Relaxed structures from a DFT study of a free-standing 1.47 nm thick (110) film of RhAl (Pm-3m); 7 atomic layers

They can include metastable forms, forms that only their symmetry keeps from distorting, and reference structures, such as a clean host or a free molecule. Many lattices were held, and may come from another functional.

A film (7 Al and 7 Rh atoms), relaxed in PBEsol:
14
Lattice="2.9774 0 0 0 4.2107 0 0 0 27.6" pbc="T T F"
Al 1.489 2.105 7.408
Rh 0 0 7.589
Al 1.489 0 9.57
Rh 0 2.105 9.641
Rh 0 0 11.712
Al 1.489 2.105 11.688
Al 1.489 0 13.8
Rh 0 2.105 13.8
Rh 0 0 15.888
Al 1.489 2.105 15.912
Al 1.489 0 18.03
Rh 0 2.105 17.959
Rh 0 0 20.011
Al 1.489 2.105 20.192

A film (7 Al and 7 Rh atoms), relaxed in r2SCAN:
14
Lattice="2.9774 0 0 0 4.2107 0 0 0 27.6" pbc="T T F"
Al 1.489 2.105 7.411
Rh 0 0 7.578
Al 1.489 0 9.561
Rh 0 2.105 9.642
Rh 0 0 11.711
Al 1.489 2.105 11.69
Al 1.489 0 13.8
Rh 0 2.105 13.8
Rh 0 0 15.889
Al 1.489 2.105 15.91
Al 1.489 0 18.039
Rh 0 2.105 17.958
Rh 0 0 20.022
Al 1.489 2.105 20.189
